Relaxed structures from a DFT study of the bcc W(110) / 7 N atoms per nm² / bcc W(110) junction

They can include metastable forms and reference structures, such as a clean host or a free molecule. Learned potentials proposed many of the starting structures, and made any amorphous part.

The stack (N4W80), relaxed in r2SCAN under constraints:
84
Lattice="7.7624 0 0 2.5875 7.3185 0 0 0 34" pbc="T T F"
W 3.881 0 6.5
W 1.294 0.915 6.5
W 6.469 1.83 6.5
W 3.881 2.744 6.5
W 1.294 3.659 6.5
W 6.469 4.574 6.5
W 3.881 5.489 6.5
W 9.056 6.404 6.5
W 0 0 8.741
W 5.175 0.915 8.741
W 2.587 1.83 8.741
W 7.762 2.744 8.741
W 5.175 3.659 8.741
W 2.587 4.574 8.741
W 7.762 5.489 8.741
W 5.175 6.404 8.741
W 1.301 0.912 10.98
W 6.467 1.827 10.984
W 3.887 2.747 10.991
W 1.298 3.658 10.979
W 6.464 4.575 10.99
W 3.89 5.487 10.99
W 9.056 6.397 10.986
W 6.467 7.317 10.986
W 5.157 0.901 13.216
W 2.606 1.812 13.225
W 7.76 2.752 13.193
W 5.173 3.644 13.249
W 2.618 4.564 13.231
W 7.756 5.486 13.214
W 2.602 7.301 13.21
W 5.187 6.374 13.273
W 1.287 0.946 15.371
W 6.434 1.836 15.385
W 1.316 3.72 15.38
W 9.056 6.445 15.387
W 3.917 2.587 15.565
W 6.554 4.442 15.562
W 3.998 5.34 15.596
W 6.491 7.152 15.58
N 7.378 0.607 16.736
N 2.121 2.432 16.773
N 2.191 5.19 16.753
N 4.697 7.014 16.789
W 5.584 0.47 17.945
W 8.076 2.282 17.929
W 5.521 3.18 17.963
W 8.157 5.035 17.96
W 3.019 1.177 18.138
W 2.997 3.902 18.145
W 5.64 5.786 18.14
W 3.025 6.676 18.154
W 1.71 0.321 20.315
W 6.887 1.248 20.252
W 4.318 2.136 20.311
W 1.694 3.058 20.294
W 6.901 3.978 20.276
W 4.314 4.871 20.332
W 9.469 5.81 20.3
W 6.917 6.721 20.309
W 5.607 0.307 22.539
W 3.018 1.227 22.538
W 8.183 2.137 22.534
W 5.61 3.048 22.535
W 3.013 3.966 22.546
W 8.186 4.876 22.534
W 5.606 5.796 22.541
W 3.011 6.712 22.544
W 1.722 0.306 24.784
W 6.897 1.221 24.784
W 4.31 2.136 24.784
W 1.722 3.051 24.784
W 6.897 3.966 24.784
W 4.31 4.88 24.784
W 9.485 5.795 24.784
W 6.897 6.71 24.784
W 5.604 0.306 27.024
W 3.016 1.221 27.024
W 8.191 2.136 27.024
W 5.604 3.051 27.024
W 3.016 3.966 27.024
W 8.191 4.88 27.024
W 5.604 5.795 27.024
W 3.016 6.71 27.024

The stack (N4W80), relaxed in r2SCAN under constraints:
84
Lattice="7.7624 0 0 2.5875 7.3185 0 0 0 34" pbc="T T F"
W 3.881 0 6.5
W 1.294 0.915 6.5
W 6.469 1.83 6.5
W 3.881 2.744 6.5
W 1.294 3.659 6.5
W 6.469 4.574 6.5
W 3.881 5.489 6.5
W 9.056 6.404 6.5
W 0 0 8.741
W 5.175 0.915 8.741
W 2.587 1.83 8.741
W 7.762 2.744 8.741
W 5.175 3.659 8.741
W 2.587 4.574 8.741
W 7.762 5.489 8.741
W 5.175 6.404 8.741
W 1.298 0.912 10.984
W 6.474 1.83 10.981
W 3.879 2.747 10.989
W 1.296 3.658 10.988
W 6.47 4.569 10.986
W 3.881 5.486 10.99
W 9.057 6.403 10.985
W 6.466 7.314 10.981
W 5.176 0.913 13.2
W 2.579 1.819 13.216
W 7.784 2.731 13.247
W 5.188 3.663 13.217
W 2.591 4.57 13.238
W 7.773 5.468 13.225
W 5.18 6.381 13.246
W 2.605 7.303 13.226
W 3.842 0.005 15.398
W 6.477 1.867 15.398
W 3.89 2.729 15.377
W 9.077 6.374 15.367
W 1.276 0.805 15.536
W 6.574 4.556 15.53
W 1.41 3.54 15.596
W 3.954 5.338 15.594
N 4.76 1.503 16.739
N 7.278 0.55 16.766
N 2.159 5.176 16.791
N 7.403 6.128 16.764
W 2.965 1.34 17.936
W 5.509 3.138 17.935
W 8.107 2.122 18
W 5.643 5.873 17.995
W 8.204 4.811 18.132
W 3.076 6.673 18.133
W 5.604 0.305 18.163
W 3.029 3.949 18.153
W 1.738 0.297 20.285
W 6.907 1.21 20.305
W 4.328 2.108 20.292
W 1.73 3.015 20.313
W 6.896 3.947 20.283
W 4.339 4.859 20.314
W 9.505 5.765 20.33
W 6.901 6.694 20.304
W 5.623 0.276 22.545
W 3.036 1.193 22.54
W 8.21 2.11 22.544
W 5.621 3.021 22.542
W 3.038 3.932 22.541
W 8.206 4.849 22.549
W 5.62 5.767 22.546
W 3.039 6.683 22.548
W 1.741 0.277 24.789
W 6.916 1.191 24.789
W 4.329 2.106 24.789
W 1.741 3.021 24.789
W 6.916 3.936 24.789
W 4.329 4.851 24.789
W 9.504 5.765 24.789
W 6.916 6.68 24.789
W 5.623 0.277 27.029
W 3.035 1.191 27.029
W 8.21 2.106 27.029
W 5.623 3.021 27.029
W 3.035 3.936 27.029
W 8.21 4.851 27.029
W 5.623 5.765 27.029
W 3.035 6.68 27.029

The stack (N4W80), relaxed in r2SCAN under constraints:
84
Lattice="7.7624 0 0 2.5875 7.3185 0 0 0 34" pbc="T T F"
W 3.881 0 6.5
W 1.294 0.915 6.5
W 6.469 1.83 6.5
W 3.881 2.744 6.5
W 1.294 3.659 6.5
W 6.469 4.574 6.5
W 3.881 5.489 6.5
W 9.056 6.404 6.5
W 0 0 8.741
W 5.175 0.915 8.741
W 2.587 1.83 8.741
W 7.762 2.744 8.741
W 5.175 3.659 8.741
W 2.587 4.574 8.741
W 7.762 5.489 8.741
W 5.175 6.404 8.741
W 3.882 0 10.986
W 1.299 0.91 10.985
W 6.469 1.828 10.987
W 3.888 2.746 10.987
W 1.293 3.657 10.987
W 6.464 4.568 10.987
W 3.887 5.479 10.987
W 9.058 6.398 10.986
W 5.173 0.915 13.212
W 2.598 1.831 13.206
W 7.762 2.746 13.211
W 2.62 4.554 13.234
W 7.755 5.481 13.205
W 5.182 6.367 13.233
W 2.599 7.3 13.217
W 5.193 3.635 13.287
W 1.292 0.941 15.385
W 1.317 3.665 15.379
W 9.029 6.414 15.385
W 6.453 7.295 15.381
W 6.523 1.75 15.517
W 3.975 2.609 15.595
W 6.562 4.44 15.594
W 3.931 5.411 15.563
N 2.163 2.427 16.766
N 2.153 5.164 16.765
N 7.337 6.086 16.766
N 4.76 7.008 16.768
W 5.525 0.414 17.939
W 8.113 2.245 17.937
W 5.565 3.104 18.015
W 2.982 6.761 17.969
W 3.033 3.913 18.147
W 5.646 5.758 18.148
W 3.008 1.189 18.153
W 8.222 4.878 18.151
W 6.895 1.22 20.245
W 1.705 0.3 20.298
W 4.325 2.109 20.321
W 1.727 3.023 20.326
W 6.914 3.939 20.32
W 4.314 4.873 20.315
W 9.493 5.805 20.299
W 6.92 6.692 20.327
W 5.623 0.287 22.544
W 3.032 1.198 22.544
W 8.199 2.11 22.544
W 5.619 3.027 22.545
W 3.026 3.945 22.547
W 8.205 4.855 22.546
W 5.617 5.775 22.546
W 3.025 6.694 22.544
W 1.737 0.282 24.79
W 6.912 1.197 24.79
W 4.325 2.112 24.79
W 1.737 3.027 24.79
W 6.912 3.942 24.79
W 4.325 4.857 24.79
W 9.5 5.771 24.79
W 6.912 6.686 24.79
W 5.618 0.282 27.031
W 3.031 1.197 27.031
W 8.206 2.112 27.031
W 5.618 3.027 27.031
W 3.031 3.942 27.031
W 8.206 4.857 27.031
W 5.618 5.771 27.031
W 3.031 6.686 27.031

The stack (N4W79), relaxed in r2SCAN under constraints:
83
Lattice="7.7624 0 0 2.5875 7.3185 0 0 0 34" pbc="T T F"
W 3.881 0 6.5
W 1.294 0.915 6.5
W 6.469 1.83 6.5
W 3.881 2.744 6.5
W 1.294 3.659 6.5
W 6.469 4.574 6.5
W 3.881 5.489 6.5
W 9.056 6.404 6.5
W 0 0 8.741
W 5.175 0.915 8.741
W 2.587 1.83 8.741
W 7.762 2.744 8.741
W 5.175 3.659 8.741
W 2.587 4.574 8.741
W 7.762 5.489 8.741
W 5.175 6.404 8.741
W 1.291 0.917 10.985
W 6.473 1.837 10.988
W 3.882 2.75 10.987
W 1.295 3.659 10.987
W 6.472 4.566 10.99
W 3.872 5.486 10.988
W 9.053 6.401 10.986
W 6.47 7.316 10.978
W 7.748 0.004 13.239
W 5.197 0.933 13.208
W 2.589 1.842 13.196
W 7.75 2.759 13.249
W 7.771 5.47 13.218
W 5.174 6.366 13.175
W 5.165 3.673 13.265
W 2.569 4.582 13.256
W 6.534 7.253 15.246
W 1.364 0.824 15.328
W 6.465 1.918 15.541
W 3.834 2.755 15.512
W 8.992 3.718 15.506
W 3.808 5.502 15.509
W 6.4 4.661 15.582
W 8.993 6.454 15.59
N 3.139 1.013 16.698
N 8.378 2.082 16.713
W 7.781 0.409 17.792
W 4.958 0.918 17.764
W 4.801 3.739 17.809
N 6.422 5.005 17.84
N 8.745 6.53 17.827
W 5.164 6.581 17.757
W 2.337 4.929 17.852
W 2.311 2.25 18.019
W 7.472 3.323 17.98
W 8.815 6.699 19.986
W 3.649 0.327 20.125
W 1.068 1.224 20.122
W 6.252 2.125 20.056
W 3.676 3.054 20.12
W 6.253 4.937 20.051
W 3.68 5.801 20.061
W 8.838 3.986 20.17
W 7.531 0.306 22.318
W 4.961 1.223 22.319
W 7.528 3.058 22.329
W 4.963 3.981 22.321
W 2.37 4.902 22.328
W 7.54 5.81 22.315
W 4.95 6.716 22.327
W 2.364 2.148 22.352
W 3.658 0.318 24.569
W 1.07 1.233 24.569
W 6.245 2.147 24.569
W 3.658 3.062 24.569
W 8.833 3.977 24.569
W 6.245 4.892 24.569
W 3.658 5.807 24.569
W 8.833 6.721 24.569
W 7.539 0.318 26.81
W 4.952 1.233 26.81
W 2.364 2.147 26.81
W 7.539 3.062 26.81
W 4.952 3.977 26.81
W 2.364 4.892 26.81
W 7.539 5.807 26.81
W 4.952 6.721 26.81

The stack (N4W79), relaxed in r2SCAN under constraints:
83
Lattice="7.7624 0 0 2.5875 7.3185 0 0 0 34" pbc="T T F"
W 3.881 0 6.5
W 1.294 0.915 6.5
W 6.469 1.83 6.5
W 3.881 2.744 6.5
W 1.294 3.659 6.5
W 6.469 4.574 6.5
W 3.881 5.489 6.5
W 9.056 6.404 6.5
W 0 0 8.741
W 5.175 0.915 8.741
W 2.587 1.83 8.741
W 7.762 2.744 8.741
W 5.175 3.659 8.741
W 2.587 4.574 8.741
W 7.762 5.489 8.741
W 5.175 6.404 8.741
W 1.293 0.916 10.988
W 6.463 1.828 10.981
W 3.876 2.735 10.997
W 1.299 3.665 10.98
W 6.468 4.576 10.979
W 3.882 5.488 10.982
W 9.068 6.406 10.997
W 6.469 7.318 10.983
W 5.176 0.895 13.241
W 2.596 1.81 13.246
W 7.774 2.73 13.203
W 5.162 3.662 13.196
W 2.607 4.567 13.24
W 7.767 5.502 13.196
W 5.163 6.422 13.212
W 2.607 7.304 13.247
W 6.452 4.6 15.344
W 6.462 1.852 15.363
W 9.04 3.676 15.366
W 3.886 2.683 15.507
W 3.981 5.467 15.541
W 9.115 6.382 15.506
W 6.455 7.217 15.536
N 7.342 3.339 16.655
N 4.696 7.083 16.682
N 7.244 0.637 16.754
N 2.162 2.529 16.752
W 5.534 3.206 17.896
W 8.073 4.999 17.897
W 5.569 0.402 17.952
W 2.983 1.207 18.008
W 8.187 2.143 18.05
W 2.939 4.032 17.951
W 3.045 6.742 18.009
W 5.595 5.81 18.053
W 6.871 1.256 20.216
W 4.287 2.182 20.205
W 1.7 3.089 20.217
W 6.881 3.99 20.21
W 4.283 4.909 20.243
W 9.451 5.833 20.202
W 6.881 6.746 20.244
W 1.711 0.326 20.26
W 5.587 0.333 22.466
W 3.002 1.25 22.471
W 8.174 2.162 22.463
W 5.588 3.075 22.459
W 2.999 3.993 22.465
W 8.176 4.906 22.459
W 5.594 5.813 22.464
W 2.997 6.735 22.472
W 1.708 0.33 24.71
W 6.883 1.245 24.71
W 4.295 2.16 24.71
W 1.708 3.075 24.71
W 6.883 3.99 24.71
W 4.295 4.904 24.71
W 9.47 5.819 24.71
W 6.883 6.734 24.71
W 5.589 0.33 26.95
W 3.001 1.245 26.95
W 8.176 2.16 26.95
W 5.589 3.075 26.95
W 3.001 3.99 26.95
W 8.176 4.904 26.95
W 5.589 5.819 26.95
W 3.001 6.734 26.95

The stack (N4W79), relaxed in r2SCAN under constraints:
83
Lattice="7.7624 0 0 2.5875 7.3185 0 0 0 34" pbc="T T F"
W 3.881 0 6.5
W 1.294 0.915 6.5
W 6.469 1.83 6.5
W 3.881 2.744 6.5
W 1.294 3.659 6.5
W 6.469 4.574 6.5
W 3.881 5.489 6.5
W 9.056 6.404 6.5
W 0 0 8.741
W 5.175 0.915 8.741
W 2.587 1.83 8.741
W 7.762 2.744 8.741
W 5.175 3.659 8.741
W 2.587 4.574 8.741
W 7.762 5.489 8.741
W 5.175 6.404 8.741
W 1.283 0.893 10.989
W 6.485 1.818 10.984
W 3.876 2.751 10.953
W 9.044 3.659 10.988
W 6.495 4.575 10.991
W 3.884 5.501 10.989
W 9.072 6.383 11.023
W 6.474 7.299 10.984
W 5.167 0.923 13.13
W 2.5 1.868 13.107
W 5.168 3.752 13.105
W 7.761 2.66 13.295
W 2.645 4.491 13.267
W 7.881 5.413 13.345
W 5.25 6.377 13.293
W 2.619 7.177 13.349
N 3.481 0.792 14.488
N 5.857 2.467 14.485
N 8.627 7.007 14.556
W 1.641 0.675 15.628
W 4.047 2.508 15.619
W 1.488 3.524 15.592
W 6.576 4.161 15.63
W 3.943 5.26 15.592
W 6.812 1.24 15.766
W 6.906 6.793 15.76
N 2.098 5.264 16.607
W 8.112 5.086 17.836
W 2.845 6.848 17.841
W 5.454 0.516 17.927
W 2.869 1.393 17.905
W 8.062 2.342 17.878
W 5.487 3.244 17.906
W 5.45 5.984 17.88
W 2.961 4.042 18.015
W 1.59 0.474 20.14
W 6.786 1.39 20.142
W 6.782 4.144 20.139
W 9.363 5.965 20.139
W 6.773 6.87 20.142
W 4.199 2.291 20.175
W 1.595 3.212 20.152
W 4.198 5.054 20.154
W 5.488 0.467 22.387
W 2.897 1.384 22.383
W 8.07 2.301 22.386
W 5.488 3.216 22.383
W 2.899 4.129 22.388
W 8.074 5.046 22.38
W 5.487 5.963 22.385
W 2.897 6.875 22.381
W 1.606 0.469 24.631
W 6.781 1.384 24.631
W 4.194 2.299 24.631
W 1.606 3.213 24.631
W 6.781 4.128 24.631
W 4.194 5.043 24.631
W 9.369 5.958 24.631
W 6.781 6.873 24.631
W 5.488 0.469 26.871
W 2.9 1.384 26.871
W 8.075 2.299 26.871
W 5.488 3.213 26.871
W 2.9 4.128 26.871
W 8.075 5.043 26.871
W 5.488 5.958 26.871
W 2.9 6.873 26.871

The stack (N4W80), relaxed in r2SCAN under constraints:
84
Lattice="7.7624 0 0 2.5875 7.3185 0 0 0 34" pbc="T T F"
W 3.881 0 6.5
W 1.294 0.915 6.5
W 6.469 1.83 6.5
W 3.881 2.744 6.5
W 1.294 3.659 6.5
W 6.469 4.574 6.5
W 3.881 5.489 6.5
W 9.056 6.404 6.5
W 0 0 8.741
W 5.175 0.915 8.741
W 2.587 1.83 8.741
W 7.762 2.744 8.741
W 5.175 3.659 8.741
W 2.587 4.574 8.741
W 7.762 5.489 8.741
W 5.175 6.404 8.741
W 3.896 0.004 10.994
W 1.295 0.915 11.01
W 6.48 1.822 10.992
W 3.867 2.734 10.975
W 1.293 3.645 11.006
W 6.473 4.57 10.965
W 3.865 5.505 10.955
W 9.066 6.4 10.995
W 5.103 3.757 13.085
W 5.23 0.934 13.247
W 7.763 5.459 13.196
W 5.181 6.399 13.199
W 2.603 1.805 13.256
W 7.795 2.689 13.322
W 2.584 4.514 13.265
W 2.627 7.249 13.271
N 5.959 2.633 14.503
W 6.464 4.512 15.379
W 9.026 6.28 15.394
W 6.501 7.245 15.384
W 1.458 0.667 15.604
W 4.081 2.532 15.587
W 3.907 5.291 15.562
W 1.495 3.391 15.657
W 6.779 1.454 15.887
N 7.321 5.985 16.743
N 7.418 3.356 16.793
N 2.131 5.106 16.795
W 5.53 5.9 17.914
W 5.458 0.335 17.959
W 2.931 1.297 17.952
W 5.602 3.117 18.014
W 2.928 6.684 18.009
W 3.077 3.897 18.137
W 8.184 2.028 18.162
W 8.205 4.805 18.172
W 1.706 0.27 20.286
W 6.854 1.186 20.29
W 4.298 2.101 20.284
W 1.725 3.01 20.328
W 6.87 3.944 20.307
W 4.303 4.872 20.281
W 9.466 5.78 20.305
W 6.862 6.694 20.255
W 5.58 0.273 22.53
W 3.003 1.184 22.526
W 8.171 2.102 22.539
W 5.58 3.018 22.53
W 3.004 3.934 22.536
W 8.173 4.851 22.537
W 5.588 5.765 22.528
W 3.002 6.684 22.527
W 1.706 0.275 24.777
W 6.881 1.19 24.777
W 4.294 2.105 24.777
W 1.706 3.02 24.777
W 6.881 3.935 24.777
W 4.294 4.849 24.777
W 9.469 5.764 24.777
W 6.881 6.679 24.777
W 5.587 0.275 27.017
W 3 1.19 27.017
W 8.175 2.105 27.017
W 5.587 3.02 27.017
W 3 3.935 27.017
W 8.175 4.849 27.017
W 5.587 5.764 27.017
W 3 6.679 27.017

The stack (N4W80), relaxed in r2SCAN under constraints:
84
Lattice="7.7624 0 0 2.5875 7.3185 0 0 0 34" pbc="T T F"
W 3.881 0 6.5
W 1.294 0.915 6.5
W 6.469 1.83 6.5
W 3.881 2.744 6.5
W 1.294 3.659 6.5
W 6.469 4.574 6.5
W 3.881 5.489 6.5
W 9.056 6.404 6.5
W 0 0 8.741
W 5.175 0.915 8.741
W 2.587 1.83 8.741
W 7.762 2.744 8.741
W 5.175 3.659 8.741
W 2.587 4.574 8.741
W 7.762 5.489 8.741
W 5.175 6.404 8.741
W 1.286 0.917 10.987
W 6.468 1.827 10.987
W 3.881 2.745 10.984
W 9.052 3.661 10.98
W 6.472 4.578 10.988
W 3.883 5.494 10.986
W 9.055 6.406 10.992
W 6.472 7.318 10.986
W 5.179 0.92 13.228
W 2.579 1.811 13.192
W 7.752 2.757 13.242
W 5.193 3.666 13.201
W 2.585 4.586 13.217
W 5.167 6.415 13.231
W 7.746 0.007 13.252
W 7.761 5.515 13.25
W 3.909 2.68 15.354
W 1.34 3.593 15.366
W 3.937 5.43 15.391
W 3.77 0.06 15.52
W 1.193 0.917 15.54
W 6.415 1.934 15.487
W 6.482 4.662 15.538
W 8.969 6.557 15.564
N 8.428 4.934 16.74
N 3.129 3.911 16.756
N 2.993 6.616 16.785
W 4.692 1.098 17.839
W 2.363 2.22 17.892
W 7.775 3.35 17.892
W 4.91 3.944 17.873
W 4.775 6.751 17.958
W 7.391 0.613 18.122
W 7.308 5.929 18.123
W 2.313 5.135 18.17
N 6.183 2.308 18.259
W 3.545 0.495 20.274
W 1.005 1.411 20.273
W 6.131 2.341 20.288
W 3.549 3.237 20.268
W 8.732 4.139 20.3
W 6.113 5.067 20.308
W 3.56 5.991 20.311
W 8.695 6.895 20.303
W 7.426 0.502 22.526
W 4.831 1.411 22.529
W 2.254 2.327 22.526
W 7.429 3.24 22.53
W 4.834 4.153 22.528
W 2.253 5.075 22.536
W 7.422 5.985 22.536
W 4.84 6.905 22.532
W 3.545 0.499 24.773
W 0.957 1.413 24.773
W 6.132 2.328 24.773
W 3.545 3.243 24.773
W 8.72 4.158 24.773
W 6.132 5.073 24.773
W 3.545 5.988 24.773
W 8.72 6.902 24.773
W 7.426 0.499 27.014
W 4.839 1.413 27.014
W 2.251 2.328 27.014
W 7.426 3.243 27.014
W 4.839 4.158 27.014
W 2.251 5.073 27.014
W 7.426 5.988 27.014
W 4.839 6.902 27.014

The stack (N4W80), relaxed in r2SCAN under constraints:
84
Lattice="7.7624 0 0 2.5875 7.3185 0 0 0 34" pbc="T T F"
W 3.881 0 6.5
W 1.294 0.915 6.5
W 6.469 1.83 6.5
W 3.881 2.744 6.5
W 1.294 3.659 6.5
W 6.469 4.574 6.5
W 3.881 5.489 6.5
W 9.056 6.404 6.5
W 0 0 8.741
W 5.175 0.915 8.741
W 2.587 1.83 8.741
W 7.762 2.744 8.741
W 5.175 3.659 8.741
W 2.587 4.574 8.741
W 7.762 5.489 8.741
W 5.175 6.404 8.741
W 1.288 0.914 10.983
W 6.472 1.824 10.989
W 3.879 2.739 10.984
W 1.295 3.658 10.988
W 6.47 4.574 10.979
W 3.882 5.488 10.989
W 9.059 6.408 10.988
W 6.47 7.315 10.991
W 5.182 0.91 13.241
W 2.582 1.819 13.224
W 7.765 2.726 13.237
W 5.174 3.65 13.208
W 2.573 4.575 13.215
W 7.78 5.489 13.223
W 5.173 6.43 13.211
W 2.6 7.303 13.249
W 6.391 4.675 15.335
W 3.797 2.809 15.37
W 9.084 6.369 15.444
W 1.375 0.876 15.527
W 6.508 1.725 15.503
W 1.297 3.606 15.526
W 3.9 5.471 15.5
W 6.545 7.299 15.532
N 7.004 3.364 16.715
N 4.755 1.855 16.856
W 2.589 4.572 17.686
W 7.617 5.1 17.755
W 5.31 6.255 17.835
W 2.969 7.286 17.832
W 2.835 1.642 17.886
W 5.359 3.543 18.026
W 5.467 0.497 18.102
W 8.084 2.462 18.119
N 9.195 6.12 18.291
N 3.495 3.379 18.96
W 4.171 5.125 20.201
W 1.592 0.538 20.266
W 6.799 1.497 20.274
W 1.645 3.298 20.274
W 6.772 4.217 20.289
W 9.328 6.04 20.3
W 6.698 6.931 20.25
W 4.268 2.242 20.409
W 5.499 0.502 22.544
W 2.895 1.437 22.534
W 8.085 2.368 22.52
W 5.494 3.276 22.531
W 2.907 4.192 22.52
W 8.071 5.104 22.522
W 5.473 6.015 22.509
W 2.904 6.94 22.514
W 1.608 0.527 24.769
W 6.783 1.441 24.769
W 4.196 2.356 24.769
W 1.608 3.271 24.769
W 6.783 4.186 24.769
W 4.196 5.101 24.769
W 9.371 6.015 24.769
W 6.783 6.93 24.769
W 5.489 0.527 27.01
W 2.902 1.441 27.01
W 8.077 2.356 27.01
W 5.489 3.271 27.01
W 2.902 4.186 27.01
W 8.077 5.101 27.01
W 5.489 6.015 27.01
W 2.902 6.93 27.01

The stack (N4W79), relaxed in r2SCAN under constraints:
83
Lattice="7.7624 0 0 2.5875 7.3185 0 0 0 34" pbc="T T F"
W 3.881 0 6.5
W 1.294 0.915 6.5
W 6.469 1.83 6.5
W 3.881 2.744 6.5
W 1.294 3.659 6.5
W 6.469 4.574 6.5
W 3.881 5.489 6.5
W 9.056 6.404 6.5
W 0 0 8.741
W 5.175 0.915 8.741
W 2.587 1.83 8.741
W 7.762 2.744 8.741
W 5.175 3.659 8.741
W 2.587 4.574 8.741
W 7.762 5.489 8.741
W 5.175 6.404 8.741
W 3.891 0.009 10.998
W 1.297 0.913 10.981
W 6.464 1.826 10.981
W 3.876 2.745 10.991
W 9.05 3.651 10.986
W 6.472 4.58 10.976
W 3.89 5.497 10.976
W 9.064 6.406 10.984
W 0.003 0.002 13.228
W 2.568 1.791 13.232
W 7.76 2.712 13.222
W 5.189 3.658 13.207
W 2.568 4.583 13.214
W 7.768 5.512 13.195
W 5.174 6.414 13.221
W 5.193 0.916 13.26
N 2.513 4.533 15.25
W 6.522 4.655 15.323
W 3.77 2.84 15.367
W 4.01 0.02 15.526
W 1.281 0.792 15.576
W 8.78 3.37 15.567
W 4.181 5.522 15.613
W 9.205 6.34 15.555
N 7.213 0.685 16.665
N 4.642 1.676 16.69
N 7.118 3.45 16.786
W 5.357 3.336 17.831
W 2.9 1.473 17.904
W 7.974 5.047 17.914
W 5.454 6.092 17.924
W 5.552 0.448 17.971
W 8.03 2.183 18.013
W 2.791 4.195 17.958
W 2.938 6.793 18.06
W 1.595 0.471 20.237
W 6.748 1.388 20.207
W 4.169 2.306 20.178
W 1.572 3.222 20.178
W 6.74 4.135 20.184
W 4.17 5.031 20.187
W 9.327 5.953 20.228
W 6.757 6.887 20.186
W 5.457 0.466 22.443
W 2.877 1.386 22.437
W 8.049 2.299 22.447
W 5.457 3.212 22.43
W 2.875 4.123 22.433
W 8.043 5.038 22.437
W 5.465 5.953 22.438
W 2.875 6.866 22.438
W 1.58 0.466 24.683
W 6.755 1.381 24.683
W 4.168 2.295 24.683
W 1.58 3.21 24.683
W 6.755 4.125 24.683
W 4.168 5.04 24.683
W 9.342 5.955 24.683
W 6.755 6.87 24.683
W 5.461 0.466 26.923
W 2.874 1.381 26.923
W 8.049 2.295 26.923
W 5.461 3.21 26.923
W 2.874 4.125 26.923
W 8.049 5.04 26.923
W 5.461 5.955 26.923
W 2.874 6.87 26.923

The stack (N4W80), relaxed in r2SCAN under constraints:
84
Lattice="7.7624 0 0 2.5875 7.3185 0 0 0 34" pbc="T T F"
W 3.881 0 6.5
W 1.294 0.915 6.5
W 6.469 1.83 6.5
W 3.881 2.744 6.5
W 1.294 3.659 6.5
W 6.469 4.574 6.5
W 3.881 5.489 6.5
W 9.056 6.404 6.5
W 0 0 8.741
W 5.175 0.915 8.741
W 2.587 1.83 8.741
W 7.762 2.744 8.741
W 5.175 3.659 8.741
W 2.587 4.574 8.741
W 7.762 5.489 8.741
W 5.175 6.404 8.741
W 1.294 0.914 10.979
W 6.471 1.826 10.99
W 3.881 2.744 10.979
W 1.296 3.655 10.99
W 6.469 4.573 10.979
W 3.884 5.485 10.99
W 9.056 6.403 10.979
W 6.471 7.314 10.99
W 5.179 0.91 13.221
W 2.598 1.815 13.229
W 7.766 2.74 13.221
W 5.185 3.644 13.229
W 2.591 4.569 13.221
W 7.773 5.474 13.229
W 5.179 6.399 13.221
W 2.598 7.304 13.229
W 1.288 0.92 15.376
W 3.876 2.75 15.376
W 6.463 4.58 15.376
W 9.051 6.409 15.376
W 6.532 1.741 15.551
W 1.357 3.57 15.551
W 3.945 5.4 15.551
W 6.532 7.229 15.551
N 4.716 1.561 16.773
N 7.304 3.391 16.773
N 2.129 5.221 16.773
N 4.716 7.05 16.773
W 2.9 1.382 17.994
W 5.487 3.212 17.994
W 8.075 5.042 17.994
W 2.9 6.871 17.994
W 5.557 0.373 18.17
W 8.144 2.202 18.17
W 2.969 4.032 18.17
W 5.557 5.862 18.17
W 1.666 0.383 20.324
W 6.834 1.308 20.316
W 4.253 2.213 20.324
W 1.659 3.138 20.316
W 6.841 4.042 20.324
W 4.247 4.967 20.316
W 9.428 5.872 20.324
W 6.834 6.797 20.316
W 5.55 0.38 22.566
W 2.96 1.299 22.555
W 8.137 2.21 22.566
W 5.547 3.128 22.555
W 2.962 4.04 22.566
W 8.135 4.958 22.555
W 5.55 5.869 22.566
W 2.96 6.787 22.555
W 1.667 0.382 24.804
W 6.842 1.296 24.804
W 4.255 2.211 24.804
W 1.667 3.126 24.804
W 6.842 4.041 24.804
W 4.255 4.956 24.804
W 9.43 5.871 24.804
W 6.842 6.785 24.804
W 5.548 0.382 27.045
W 2.961 1.296 27.045
W 8.136 2.211 27.045
W 5.548 3.126 27.045
W 2.961 4.041 27.045
W 8.136 4.956 27.045
W 5.548 5.871 27.045
W 2.961 6.785 27.045

The stack (N4W80), relaxed in r2SCAN under constraints:
84
Lattice="7.7624 0 0 2.5875 7.3185 0 0 0 34" pbc="T T F"
W 3.881 0 6.5
W 1.294 0.915 6.5
W 6.469 1.83 6.5
W 3.881 2.744 6.5
W 1.294 3.659 6.5
W 6.469 4.574 6.5
W 3.881 5.489 6.5
W 9.056 6.404 6.5
W 0 0 8.741
W 5.175 0.915 8.741
W 2.587 1.83 8.741
W 7.762 2.744 8.741
W 5.175 3.659 8.741
W 2.587 4.574 8.741
W 7.762 5.489 8.741
W 5.175 6.404 8.741
W 3.88 0.003 11.008
W 1.315 0.898 10.96
W 6.451 1.829 10.97
W 3.888 2.756 11
W 1.302 3.671 10.971
W 6.46 4.579 10.99
W 3.89 5.494 10.997
W 9.045 6.409 10.997
W 7.828 2.634 13.063
W 7.73 0.002 13.213
W 2.613 1.851 13.226
W 2.594 4.593 13.203
W 5.156 0.945 13.259
W 5.177 3.714 13.318
W 7.703 5.504 13.27
W 5.143 6.467 13.284
N 7.015 3.785 14.468
W 9.011 3.668 15.342
W 9.049 6.426 15.399
W 1.174 1.02 15.48
W 3.807 0.224 15.585
W 6.353 2.004 15.578
W 3.772 2.972 15.578
W 3.779 5.669 15.566
W 6.247 4.921 15.896
N 5.606 0.293 16.767
N 8.228 4.875 16.778
W 2.362 2.066 17.648
W 7.427 0.433 17.889
W 2.305 4.974 17.887
W 7.468 3.213 17.966
W 4.853 4.155 18.024
W 4.813 6.84 17.964
W 4.839 1.548 18.13
W 7.368 6.119 18.145
N 1.583 3.27 19.006
W 0.92 1.514 20.185
W 3.447 3.351 20.245
W 3.481 6.088 20.236
W 3.478 0.597 20.282
W 6.084 2.434 20.295
W 6.058 5.164 20.286
W 8.691 7.033 20.293
W 8.574 4.404 20.433
W 7.371 0.631 22.51
W 4.761 1.546 22.519
W 2.176 2.455 22.515
W 7.35 3.367 22.542
W 4.755 4.281 22.514
W 2.19 5.214 22.539
W 4.764 7.032 22.506
W 7.335 6.146 22.559
W 3.468 0.637 24.77
W 0.881 1.552 24.77
W 6.056 2.467 24.77
W 3.468 3.382 24.77
W 8.643 4.296 24.77
W 6.056 5.211 24.77
W 3.468 6.126 24.77
W 8.643 7.041 24.77
W 7.35 0.637 27.011
W 4.762 1.552 27.011
W 2.175 2.467 27.011
W 7.35 3.382 27.011
W 4.762 4.296 27.011
W 2.175 5.211 27.011
W 7.35 6.126 27.011
W 4.762 7.041 27.011
